Relaxed structures from a DFT study of an N vacancy near the interface of Si3N4 on the polar faces of GaN

They can include metastable forms and reference structures, such as a clean host or a free molecule. Learned potentials proposed many of the starting structures, and made any amorphous part.

A periodic cell (Ga75H21N145Si50, charge +3), relaxed in r2SCAN:
291
Lattice="11.4786 0 0 -0.4415 11.4701 0 -0.2932 -0.2245 23.9293" pbc="T T T"
H 7.273 10.282 0.033
N 10.169 1.227 0.451
N 0.037 6.627 0.575
N 9.188 4.403 0.694
N 1.699 0.429 0.84
N 7.003 1.964 0.792
N 3.852 2.716 0.847
N 6.141 4.982 0.768
N 2.179 8.855 0.843
N 10.552 9.632 0.794
N 4.313 11.095 0.79
N 0.767 3.562 0.859
N 3.066 5.777 0.867
N 8.316 7.356 0.944
N 5.277 8.08 0.902
N 7.431 10.399 1.022
Ga 8.744 2.497 1.26
Ga 9.246 10.966 1.328
Ga 0.415 1.671 1.369
Ga 5.707 3.17 1.415
Ga 10.954 4.869 1.441
Ga 4.759 6.265 1.42
Ga 1.799 7.03 1.382
Ga 10.142 7.843 1.372
Ga 0.855 10.181 1.394
Ga 6.545 0.273 1.451
Ga 3.381 0.902 1.465
Ga 2.595 4.088 1.474
Ga 7.854 5.562 1.472
Ga 3.929 9.338 1.5
Ga 7.008 8.612 1.575
N 0.371 1.738 3.343
N 8.81 2.503 3.273
N 10.12 7.847 3.331
N 9.237 10.933 3.307
N 6.549 0.195 3.405
N 3.489 0.947 3.412
N 5.671 3.26 3.371
N 2.586 4.002 3.414
N 10.98 4.832 3.356
N 7.889 5.549 3.392
N 4.829 6.317 3.39
N 1.707 7.089 3.365
N 3.925 9.364 3.42
N 0.829 10.121 3.371
N 7.017 8.61 3.48
Ga 1.697 0.448 3.986
Ga 10.106 1.235 3.986
Ga 7.027 1.995 3.956
Ga 3.918 2.734 4.023
Ga 0.819 3.506 3.995
Ga 9.223 4.264 3.984
Ga 6.115 5.029 4.019
Ga 3.041 5.805 3.982
Ga -0.036 6.601 4.022
Ga 8.367 7.333 4.025
Ga 2.139 8.862 4.022
Ga 10.547 9.645 3.983
Ga 7.471 10.427 4.005
Ga 5.242 8.082 4.061
Ga 4.36 11.156 4.054
N 7.025 1.986 5.931
N 9.232 4.271 5.941
N 1.707 0.454 5.963
N 10.11 1.219 5.953
N 3.924 2.743 5.976
N 0.83 3.506 5.955
N 6.133 5.031 5.966
N 3.043 5.805 5.95
N -0.045 6.582 5.98
N 8.366 7.343 5.979
N 5.245 8.094 6.004
N 2.15 8.874 5.98
N 10.549 9.642 5.961
N 7.473 10.413 5.964
N 4.362 11.157 6.006
Ga 6.58 0.21 6.584
Ga 3.465 0.969 6.603
Ga 0.396 1.727 6.604
Ga 8.78 2.485 6.572
Ga 5.693 3.242 6.582
Ga 2.6 4.022 6.583
Ga 11 4.781 6.575
Ga 7.9 5.545 6.552
Ga 4.803 6.295 6.591
Ga 1.739 7.083 6.582
Ga 10.127 7.87 6.6
Ga 7.022 8.627 6.563
Ga 3.913 9.371 6.608
Ga 0.835 10.152 6.609
Ga 9.231 10.915 6.595
N 8.78 2.484 8.529
N 5.693 3.236 8.546
N 2.608 4.022 8.547
N 11.018 4.781 8.538
N 7.899 5.559 8.504
N 1.751 7.086 8.539
N 7.021 8.628 8.526
N 6.574 0.193 8.557
N 3.467 0.975 8.568
N 0.405 1.716 8.582
N 4.812 6.285 8.551
N 10.14 7.888 8.605
N 3.911 9.358 8.567
N 0.846 10.15 8.611
N 9.231 10.912 8.577
Ga 9.229 4.282 9.095
Ga 6.147 5.012 9.144
Ga 0.006 6.562 9.114
Ga 8.334 7.341 9.078
Ga 5.257 8.076 9.111
Ga 4.344 11.158 9.137
Ga 10.11 1.233 9.189
Ga 7.017 1.977 9.174
Ga 3.923 2.756 9.194
Ga 0.868 3.497 9.201
Ga 3.042 5.794 9.188
Ga 2.155 8.849 9.217
Ga 10.567 9.7 9.21
Ga 7.461 10.401 9.177
Ga 1.734 0.461 9.26
N 9.221 4.315 11.013
N 10.09 1.236 11.142
N 6.172 4.998 11.119
N 0.015 6.609 11.091
N 8.372 7.369 11.055
N 5.282 8.045 11.067
N 4.304 11.122 11.087
N 7.012 1.956 11.153
N 3.927 2.768 11.168
N 0.878 3.501 11.174
N 3.034 5.802 11.15
N 2.166 8.824 11.211
N 7.453 10.388 11.164
N 1.749 0.448 11.261
Ga 10.153 7.876 11.397
N 10.564 9.72 11.424
Ga 11.002 4.797 11.638
Ga 3.975 9.315 11.631
Ga 6.502 0.163 11.701
Ga 8.788 2.557 11.692
Ga 7.924 5.584 11.654
Ga 4.822 6.256 11.692
Ga 7.022 8.593 11.679
Ga 3.526 0.986 11.821
Ga 0.376 1.732 11.847
Ga 5.699 3.224 11.762
Ga 2.614 4.044 11.884
Ga 1.734 7.035 11.869
Ga 9.126 11.022 11.886
Ga 0.958 10.146 11.961
H 0.242 1.581 13.389
N 6.093 -0.052 13.536
H 3.936 1.184 13.459
N 8.869 2.964 13.548
N 10.783 5.013 13.453
N 8.178 5.793 13.606
N 4.99 6.15 13.617
N 6.941 8.289 13.601
N 4.206 8.893 13.713
N 5.582 3.172 13.846
N 2.95 4.291 13.785
H -0.338 5.883 13.819
N 1.785 7.209 13.843
N 9.01 0.012 13.94
H 4.589 9.853 13.908
N 1.594 9.963 13.905
H 6.559 3.38 14.086
Si 9.281 4.551 14.054
Si 5.434 7.668 14.191
Si 4.565 4.657 14.338
Si 8.049 7.256 14.31
Si 2.589 8.65 14.312
H 0.36 2.83 14.389
Si 5.511 1.31 14.508
H 9.309 11.005 14.5
Si 6.948 11.207 14.62
Si 8.786 1.742 14.711
N 0.567 3.377 15.229
Si 2.179 3.809 15.199
N 7.195 1.383 15.253
Si 0.887 10.634 15.25
N 1.505 0.82 15.521
Si 1.461 6.834 15.455
N 9.253 4.387 15.74
N 10.671 10.639 15.677
N 3.375 2.713 15.823
N 8.569 7.871 15.816
N 4.627 0.43 15.89
N 10.056 1.852 15.907
N 5.703 7.665 15.906
N 6.597 10.18 15.918
N 4.707 4.825 16.081
N 2.729 7.995 16.079
Si 10.616 3.466 16.175
N -0.125 6.805 16.167
Si -0.128 0.832 16.275
Si 3.008 1.156 16.291
N 1.944 5.358 16.348
H 9.056 5.158 16.361
Si 7.063 8.626 16.458
Si 9.942 7.582 16.92
Si 4.366 7.91 16.91
N 1.302 10.012 16.89
Si 5.274 10.884 16.906
Si 4.527 3.316 16.963
H 6.404 2.061 17.055
Si 3.5 5.374 17.216
Si -0.356 10.226 17.311
Si 0.441 5.619 17.387
N 4.206 9.555 17.449
N 5.67 2.346 17.711
N 11.079 4.121 17.676
Si 2.503 9.23 17.719
H 6.884 6.056 17.779
N 2.578 1.338 17.932
N -0.151 0.333 18.001
N 10.35 8.917 17.955
N 3.415 3.982 18.142
N 9.474 6.424 18.078
N 4.026 6.708 18.095
N 7.111 8.767 18.15
N 6.832 0.11 18.169
H 1.991 0.619 18.328
H 8.724 2.104 18.666
N 0.644 6.686 18.723
Si 7.968 5.993 18.774
Si 7.375 10.369 18.891
Si 2.658 2.704 18.953
Si 10.036 3.836 19.127
Si 5.885 1.276 19.161
N 9.607 2.171 19.164
N 8.361 4.425 19.322
N 2.102 8.85 19.387
Si 10.364 0.673 19.451
Si 10.572 6.49 19.462
N 8.989 10.656 19.5
Si 6.52 8.122 19.733
Si 10.121 9.291 19.671
N 4.961 -0.09 19.938
Si 4.292 6.271 19.869
N 1.312 3.02 19.992
N 3.858 2.283 20.076
N 5.428 4.892 20.129
N 10.917 4.935 20.12
Si 1.632 7.259 20.059
N 7.522 6.853 20.222
N 2.608 5.86 20.338
N 9.901 7.768 20.343
N 4.904 7.921 20.258
N 6.644 9.753 20.317
N 6.414 2.472 20.359
Si 7.124 4.036 20.438
N 2.143 0.326 20.518
N -0.029 9.888 20.63
Si 1.713 10.08 20.642
Si 1.129 4.632 20.668
Si 3.781 0.736 20.802
Si 4.908 3.362 20.76
Si 4.783 9.739 20.823
N 10.992 0.926 21.15
Si 1.128 1.589 21.089
H -0.399 10.701 21.145
Si 8.692 7.362 21.5
N 0.71 7.371 21.622
H 0.17 8.236 21.576
N 3.138 9.874 21.698
Si 7.259 10.098 21.93
N 8.365 0.282 22.151
N 7.368 4.308 22.167
N 8.188 8.738 22.321
N 4.519 3.638 22.406
N 0.776 4.828 22.358
N 9.552 6.025 22.379
N 5.53 10.151 22.404
H 7.566 0.819 22.513
N 4.09 0.945 22.468
Si 9.801 1.253 22.53
N 10.126 3.028 22.528
N 1.682 2.302 22.554
H 5.494 6.114 22.553
Si -0.161 6.234 22.708
Si 8.972 4.389 22.854
Si 5.791 4.722 22.956
Si 4.058 10.835 22.98
Si 3.438 2.407 23.062
Si 0.381 3.344 23.075
H 10.193 9.392 23.703
H 5.026 7.91 23.812
H 1.944 8.625 23.751
H 7.966 7.283 23.864

A periodic cell (Ga75H21N145Si50, net moment 1 μB), relaxed in r2SCAN:
291
Lattice="11.4786 0 0 -0.4415 11.4701 0 -0.2932 -0.2245 23.9293" pbc="T T T"
H 7.237 10.305 0.017
N 10.16 1.229 0.444
N 0.032 6.625 0.552
N 9.186 4.402 0.688
N 1.682 0.429 0.842
N 6.992 1.964 0.799
N 3.84 2.711 0.841
N 0.763 3.562 0.84
N 6.133 4.979 0.768
N 2.162 8.854 0.835
N 10.535 9.632 0.785
N 4.306 11.083 0.778
N 3.054 5.774 0.868
N 8.301 7.354 0.927
N 5.26 8.076 0.895
N 7.415 10.402 1.006
Ga 8.737 2.497 1.253
Ga 9.228 10.971 1.317
Ga 6.528 0.271 1.45
Ga 0.401 1.676 1.364
Ga 5.691 3.17 1.41
Ga 10.951 4.871 1.424
Ga 4.749 6.258 1.416
Ga 1.781 7.027 1.373
Ga 10.131 7.838 1.352
Ga 0.837 10.181 1.39
Ga 3.371 0.897 1.452
Ga 2.583 4.082 1.469
Ga 7.846 5.559 1.463
Ga 3.911 9.335 1.494
Ga 6.995 8.614 1.557
N 0.347 1.741 3.341
N 8.789 2.505 3.273
N 10.959 4.833 3.344
N 10.096 7.847 3.313
N 9.211 10.938 3.297
N 6.524 0.196 3.402
N 3.463 0.947 3.404
N 5.644 3.26 3.369
N 2.56 4.003 3.412
N 7.867 5.549 3.383
N 4.803 6.317 3.386
N 1.682 7.09 3.357
N 3.896 9.364 3.414
N 0.804 10.123 3.364
N 6.992 8.614 3.462
Ga 1.671 0.449 3.993
Ga 10.082 1.235 3.995
Ga 7.003 1.997 3.96
Ga 3.891 2.733 4.028
Ga 0.792 3.51 4.005
Ga 9.203 4.268 3.988
Ga 6.091 5.03 4.02
Ga 3.012 5.809 3.989
Ga -0.063 6.603 4.022
Ga 8.341 7.336 4.019
Ga 2.108 8.862 4.03
Ga 10.52 9.648 3.979
Ga 7.447 10.428 4.009
Ga 5.218 8.084 4.057
Ga 4.333 11.158 4.056
N 6.99 1.991 5.93
N 9.202 4.278 5.94
N 10.51 9.649 5.939
N 1.669 0.457 5.967
N 10.077 1.222 5.96
N 3.884 2.744 5.978
N 0.789 3.516 5.962
N 6.095 5.034 5.96
N 2.998 5.812 5.955
N -0.086 6.587 5.968
N 8.326 7.347 5.958
N 5.208 8.099 5.99
N 2.106 8.877 5.981
N 7.441 10.418 5.961
N 4.325 11.163 5.998
Ga 6.543 0.212 6.597
Ga 3.427 0.968 6.623
Ga 0.361 1.734 6.628
Ga 8.747 2.493 6.585
Ga 5.655 3.246 6.593
Ga 2.559 4.026 6.601
Ga 10.963 4.8 6.607
Ga 7.865 5.556 6.562
Ga 4.764 6.302 6.598
Ga 1.685 7.088 6.614
Ga 10.084 7.883 6.609
Ga 6.985 8.628 6.576
Ga 3.874 9.375 6.61
Ga 0.783 10.153 6.636
Ga 9.202 10.91 6.623
N 8.738 2.496 8.535
N 5.643 3.241 8.544
N 7.853 5.568 8.496
N 4.76 6.292 8.543
N 6.969 8.634 8.516
N 3.866 9.364 8.547
N 6.525 0.201 8.558
N 3.419 0.971 8.579
N 0.366 1.735 8.6
N 2.556 4.023 8.557
N 10.971 4.813 8.566
N 1.675 7.094 8.563
N 10.078 7.915 8.554
N 0.777 10.151 8.613
N 9.2 10.906 8.588
Ga 9.177 4.302 9.118
Ga 8.309 7.36 9.122
Ga 5.206 8.086 9.131
Ga 10.064 1.23 9.2
Ga 6.971 1.984 9.186
Ga 3.873 2.755 9.219
Ga 0.813 3.522 9.24
Ga 6.102 5.023 9.156
Ga 2.986 5.804 9.199
Ga -0.106 6.634 9.196
Ga 2.11 8.871 9.224
Ga 7.421 10.403 9.185
Ga 4.295 11.148 9.173
Ga 1.68 0.447 9.29
Ga 10.512 9.661 9.338
N 9.166 4.34 11.038
N 8.293 7.377 11.019
N 10.039 1.251 11.14
N 6.108 4.988 11.109
N 2.97 5.81 11.143
N -0.145 6.697 11.139
N 5.204 8.05 11.063
N 7.406 10.405 11.149
N 4.254 11.105 11.109
N 6.97 1.969 11.154
N 3.867 2.764 11.176
N 0.806 3.54 11.233
N 2.125 8.854 11.178
N 1.69 0.435 11.275
N 10.514 9.72 11.405
Ga 10.927 4.886 11.612
Ga 6.454 0.163 11.705
Ga 8.748 2.573 11.701
Ga 7.845 5.626 11.694
Ga 4.765 6.259 11.707
Ga 6.956 8.595 11.671
Ga 3.913 9.295 11.744
Ga 5.641 3.222 11.772
Ga 1.64 7.079 11.789
Ga 3.466 0.97 11.866
Ga 0.326 1.724 11.852
Ga 2.579 4.064 11.93
Ga 9.099 11.012 11.879
Ga 9.955 7.908 12.001
Ga 0.905 10.109 12.021
H 3.763 1.126 13.448
H 0.179 1.539 13.391
N 6.091 -0.006 13.538
N 8.912 2.966 13.558
N 10.822 5.095 13.554
N 8.134 5.819 13.608
N 5.009 6.102 13.604
N 6.953 8.308 13.562
N 1.524 7.164 13.706
N 4.1 8.714 13.743
H -0.137 4.248 13.835
N 2.94 4.278 13.816
N 9.018 0.002 13.925
N 5.568 3.132 13.856
Si 8.446 7.5 13.992
N 1.591 9.823 13.956
H 6.544 3.372 14.071
Si 9.151 4.587 14.084
H 4.345 9.653 14.097
Si 5.509 7.607 14.19
Si 4.555 4.646 14.362
Si 2.455 8.381 14.477
H 9.315 10.981 14.477
Si 5.579 1.323 14.566
H 0.506 2.531 14.556
Si 0.456 6.171 14.562
Si 6.952 11.177 14.602
Si 8.817 1.72 14.712
N 0.569 3.292 15.235
N 7.238 1.371 15.27
Si 2.157 3.919 15.292
Si 0.919 10.588 15.257
N 1.535 0.789 15.51
N 8.591 7.924 15.736
N 10.692 10.628 15.673
N 3.378 2.736 15.85
N 9.229 4.342 15.751
N 4.66 0.441 15.904
N 10.069 1.812 15.92
N 5.754 7.634 15.9
N 6.613 10.168 15.909
N -0.292 6.725 16.047
N 4.739 4.818 16.092
Si 10.607 3.43 16.196
N 2.856 8.03 16.165
Si -0.099 0.798 16.274
Si 3.03 1.173 16.283
H 9.081 5.129 16.369
Si 7.114 8.586 16.389
N 1.992 5.217 16.509
Si 9.875 7.57 16.845
Si 4.434 7.916 16.903
N 1.323 10.013 16.896
Si 5.296 10.852 16.912
H 6.446 2.023 17.046
Si 4.567 3.315 16.975
Si 3.516 5.373 17.243
Si 0.523 5.688 17.25
Si -0.331 10.191 17.298
N 4.288 9.561 17.537
N 11.067 4.169 17.648
Si 2.547 9.148 17.601
N 5.73 2.336 17.708
H 6.833 6.025 17.81
N 2.611 1.346 17.933
N 10.349 8.892 17.924
N -0.126 0.31 17.998
N 9.417 6.437 18.053
N 4.127 6.691 18.113
N 7.145 8.749 18.118
N 6.886 0.104 18.163
N 3.564 3.975 18.222
H 2.06 0.607 18.344
H 8.752 2.108 18.648
N 0.621 6.721 18.639
Si 7.949 5.982 18.766
Si 2.699 2.72 18.945
Si 7.409 10.343 18.86
Si 5.949 1.261 19.145
N 9.639 2.177 19.143
Si 10.061 3.857 19.081
N 8.367 4.42 19.33
N 2.135 8.831 19.337
Si 10.383 0.666 19.422
Si 10.564 6.495 19.376
N 9.011 10.648 19.493
Si 10.14 9.274 19.627
Si 6.53 8.116 19.694
Si 4.308 6.276 19.843
N 5.003 -0.069 19.948
N 1.314 3.023 19.964
Si 1.625 7.26 19.974
N 3.818 2.291 20.146
N 10.925 4.961 20.092
N 5.449 4.897 20.184
N 7.52 6.848 20.224
N 2.594 5.856 20.286
N 9.913 7.757 20.316
N 4.927 7.922 20.274
N 6.666 9.743 20.296
N 6.416 2.471 20.362
Si 7.125 4.042 20.436
N 2.162 0.309 20.51
Si 1.132 4.643 20.621
N -0.003 9.873 20.584
Si 1.741 10.054 20.577
Si 3.797 0.727 20.801
Si 4.912 3.357 20.761
Si 4.807 9.73 20.794
N 11.009 0.923 21.137
Si 1.149 1.588 21.055
H -0.369 10.68 21.106
Si 8.704 7.358 21.466
H 0.18 8.229 21.54
N 0.721 7.366 21.589
N 3.163 9.87 21.668
Si 7.28 10.082 21.904
N 8.382 0.273 22.135
N 7.375 4.298 22.176
N 0.783 4.823 22.33
N 8.214 8.731 22.315
N 4.532 3.628 22.42
N 9.555 6.02 22.367
N 5.553 10.143 22.394
H 7.578 0.811 22.481
N 4.094 0.928 22.478
Si 9.816 1.25 22.499
N 1.687 2.294 22.54
N 10.13 3.026 22.521
H 5.506 6.117 22.57
Si -0.155 6.232 22.661
Si 8.978 4.389 22.841
Si 5.796 4.718 22.947
Si 3.44 2.397 23.048
Si 0.39 3.343 23.047
Si 4.07 10.816 22.957
H 1.923 8.625 23.742
H 10.171 9.391 23.693
H 7.956 7.282 23.845
H 5.004 7.904 23.804

A periodic cell (Ga75H21N145Si50, net moment 1 μB), relaxed in r2SCAN:
291
Lattice="11.4786 0 0 -0.4415 11.4701 0 -0.2932 -0.2245 23.9293" pbc="T T T"
H 7.225 10.308 0.019
N 10.161 1.229 0.444
N 0.033 6.622 0.546
N 9.183 4.398 0.687
N 1.687 0.427 0.834
N 6.991 1.961 0.796
N 3.839 2.709 0.844
N 0.764 3.56 0.838
N 6.13 4.974 0.769
N 2.167 8.851 0.824
N 10.537 9.63 0.776
N 4.302 11.088 0.784
N 3.059 5.766 0.859
N 8.299 7.347 0.923
N 5.258 8.072 0.887
N 7.412 10.402 1.006
Ga 8.735 2.493 1.254
Ga 10.131 7.833 1.341
Ga 9.229 10.966 1.309
Ga 0.404 1.672 1.358
Ga 5.691 3.165 1.414
Ga 10.949 4.864 1.418
Ga 4.75 6.256 1.417
Ga 1.788 7.023 1.358
Ga 0.841 10.177 1.378
Ga 6.526 0.271 1.453
Ga 3.371 0.896 1.458
Ga 2.584 4.08 1.47
Ga 7.844 5.551 1.46
Ga 6.992 8.61 1.546
Ga 3.915 9.334 1.491
N 0.354 1.73 3.333
N 8.792 2.493 3.27
N 10.964 4.814 3.335
N 1.697 7.081 3.34
N 10.101 7.832 3.301
N 9.215 10.929 3.288
N 6.527 0.19 3.403
N 3.47 0.939 3.407
N 5.65 3.249 3.374
N 2.568 3.993 3.412
N 7.869 5.532 3.376
N 4.812 6.309 3.386
N 6.992 8.606 3.448
N 3.906 9.357 3.41
N 0.814 10.114 3.352
Ga 1.678 0.44 3.988
Ga 10.09 1.227 3.987
Ga 7.009 1.986 3.967
Ga 3.897 2.723 4.035
Ga 0.802 3.495 4.001
Ga 9.207 4.255 3.982
Ga 6.096 5.019 4.023
Ga 3.022 5.798 3.987
Ga -0.046 6.583 3.993
Ga 8.335 7.322 3.993
Ga 2.119 8.852 4.015
Ga 10.527 9.637 3.958
Ga 7.449 10.418 3.998
Ga 5.223 8.076 4.059
Ga 4.339 11.148 4.063
N 10.092 1.211 5.949
N 7.004 1.974 5.938
N 9.211 4.258 5.934
N -0.052 6.55 5.929
N 8.313 7.323 5.924
N 10.521 9.627 5.914
N 7.444 10.401 5.948
N 1.682 0.444 5.959
N 3.895 2.728 5.987
N 0.809 3.49 5.957
N 6.104 5.017 5.964
N 3.019 5.793 5.952
N 5.217 8.087 5.994
N 2.127 8.862 5.963
N 4.337 11.148 6.008
Ga 10.09 7.83 6.514
Ga 6.557 0.194 6.609
Ga 3.437 0.951 6.634
Ga 0.376 1.713 6.633
Ga 8.762 2.474 6.592
Ga 5.667 3.229 6.599
Ga 2.573 4.013 6.607
Ga 10.979 4.769 6.584
Ga 7.875 5.535 6.557
Ga 4.779 6.291 6.606
Ga 1.709 7.076 6.592
Ga 6.997 8.616 6.572
Ga 3.884 9.36 6.624
Ga 0.803 10.135 6.606
Ga 9.208 10.897 6.588
N 10.079 7.788 8.423
N 8.763 2.472 8.546
N 10.993 4.762 8.54
N 7.866 5.538 8.496
N 1.713 7.087 8.539
N 6.993 8.623 8.52
N 9.212 10.889 8.542
N 6.549 0.179 8.572
N 3.432 0.952 8.592
N 0.387 1.708 8.611
N 5.66 3.223 8.551
N 2.575 4.015 8.568
N 4.783 6.285 8.555
N 3.878 9.348 8.567
N 0.799 10.13 8.575
Ga 9.203 4.28 9.122
Ga -0.058 6.575 9.106
Ga 8.321 7.33 9.086
Ga 5.231 8.082 9.149
Ga 10.088 1.189 9.214
Ga 6.992 1.967 9.195
Ga 3.889 2.74 9.223
Ga 0.832 3.496 9.248
Ga 6.118 5.006 9.159
Ga 3.007 5.801 9.21
Ga 2.111 8.863 9.25
Ga 10.507 9.563 9.176
Ga 7.461 10.391 9.21
Ga 4.316 11.134 9.187
Ga 1.69 0.411 9.307
N 9.2 4.343 11.049
N -0.075 6.674 11.049
N 8.372 7.402 11.023
N 6.152 5.002 11.111
N 5.26 8.061 11.088
N 4.286 11.1 11.127
N 10.067 1.232 11.156
N 6.995 1.969 11.164
N 3.897 2.773 11.181
N 0.824 3.549 11.246
N 2.998 5.83 11.162
N 2.124 8.871 11.217
N 7.464 10.413 11.183
N 1.721 0.431 11.297
Ga 10.142 8.116 11.422
Ga 10.952 4.897 11.639
Ga 6.489 0.159 11.726
Ga 8.779 2.563 11.7
Ga 7.893 5.643 11.698
Ga 4.804 6.266 11.712
Ga 7.021 8.607 11.711
Ga 5.674 3.233 11.778
Ga 1.657 7.086 11.828
Ga 3.932 9.288 11.763
Ga 3.499 0.976 11.864
Ga 0.352 1.721 11.864
Ga 2.601 4.072 11.93
Ga 9.135 11.03 12.016
N 10.542 9.778 12.198
Ga 0.943 10.142 12.171
H 0.21 1.558 13.405
H 3.819 1.156 13.459
N 6.104 0.008 13.559
N 8.94 2.954 13.558
N 10.783 5.225 13.573
N 8.124 5.793 13.615
N 5.051 6.102 13.606
N 7.052 8.277 13.598
N 2.953 4.307 13.806
N 1.33 7.193 13.752
N 4.093 8.659 13.756
N 5.573 3.15 13.861
N 9.003 0.043 14.001
H 0.007 4.594 14.003
N 1.691 9.861 14.046
H 6.545 3.385 14.093
Si 9.163 4.567 14.076
Si 8.496 7.408 14.149
H 4.28 9.6 14.136
Si 5.549 7.605 14.199
Si -0.302 6.864 14.273
H 0.441 2.687 14.44
Si 4.566 4.659 14.359
Si 2.405 8.342 14.515
H 9.31 11 14.516
Si 5.555 1.338 14.567
Si 8.811 1.741 14.748
Si 6.942 11.215 14.65
N 0.548 3.429 15.14
N 7.219 1.411 15.3
Si 2.177 3.918 15.27
Si 0.931 10.61 15.301
N 1.513 0.823 15.528
N 9.212 4.339 15.746
N 10.696 10.629 15.705
N 3.369 2.745 15.849
N 8.526 7.924 15.841
N 4.643 0.455 15.918
N 10.096 1.848 15.929
N 5.733 7.647 15.914
N 6.584 10.188 15.936
N -0.39 6.808 16.031
N 4.715 4.837 16.092
Si 10.622 3.47 16.177
N 2.828 8.028 16.193
Si -0.11 0.802 16.294
Si 3.018 1.185 16.294
H 9.05 5.129 16.357
N 1.958 5.263 16.405
Si 7.064 8.611 16.437
Si 9.821 7.608 16.927
Si 4.407 7.921 16.911
N 1.319 10.043 16.942
Si 5.268 10.869 16.931
Si 4.542 3.344 16.986
H 6.414 2.056 17.06
Si 3.455 5.399 17.209
Si 0.508 5.758 17.163
Si -0.337 10.205 17.333
N 4.27 9.567 17.547
N 11.077 4.218 17.618
Si 2.535 9.157 17.628
N 5.696 2.36 17.726
H 6.816 6.046 17.841
N 2.597 1.361 17.94
N -0.14 0.324 18.021
N 10.328 8.923 17.972
N 9.398 6.445 18.097
N 4.087 6.694 18.111
N 6.863 0.123 18.181
N 3.5 4.005 18.203
N 7.112 8.77 18.154
H 2.061 0.615 18.357
N 0.612 6.749 18.6
H 8.745 2.14 18.666
Si 7.929 5.991 18.802
Si 2.676 2.737 18.945
Si 7.383 10.364 18.889
N 9.647 2.208 19.132
Si 10.066 3.887 19.059
Si 5.921 1.275 19.156
N 8.359 4.426 19.34
Si 10.367 0.688 19.434
Si 10.571 6.513 19.383
N 2.121 8.841 19.357
N 8.987 10.674 19.521
Si 6.512 8.127 19.721
Si 10.119 9.299 19.672
Si 4.288 6.274 19.835
N 4.982 -0.066 19.955
N 1.298 3.026 19.97
Si 1.613 7.263 19.959
N 3.813 2.304 20.132
N 10.932 4.978 20.082
N 5.436 4.899 20.176
N 2.574 5.856 20.28
N 7.503 6.86 20.253
N 9.906 7.769 20.333
N 4.905 7.923 20.279
N 6.646 9.754 20.321
N 6.405 2.472 20.374
Si 7.12 4.036 20.442
N 2.149 0.316 20.514
Si 1.129 4.65 20.62
N -0.018 9.886 20.624
Si 1.728 10.06 20.599
Si 3.782 0.742 20.801
Si 4.901 3.366 20.765
Si 4.788 9.736 20.81
N 10.996 0.934 21.145
Si 1.137 1.595 21.06
H -0.373 10.705 21.135
Si 8.697 7.369 21.48
H 0.175 8.229 21.538
N 0.711 7.362 21.575
N 3.146 9.873 21.688
Si 7.266 10.095 21.922
N 8.367 0.286 22.149
N 7.367 4.299 22.18
N 0.777 4.825 22.328
N 8.209 8.746 22.326
N 4.521 3.635 22.422
N 9.548 6.022 22.369
N 5.537 10.149 22.409
H 7.567 0.823 22.507
N 4.085 0.938 22.477
Si 9.807 1.257 22.506
N 1.682 2.298 22.542
N 10.125 3.032 22.523
H 5.502 6.118 22.572
Si -0.161 6.232 22.657
Si 8.972 4.391 22.842
Si 0.385 3.347 23.047
Si 5.79 4.719 22.951
Si 4.057 10.826 22.965
Si 3.433 2.402 23.053
H 1.936 8.626 23.731
H 10.17 9.389 23.685
H 7.951 7.269 23.841
H 4.996 7.897 23.796
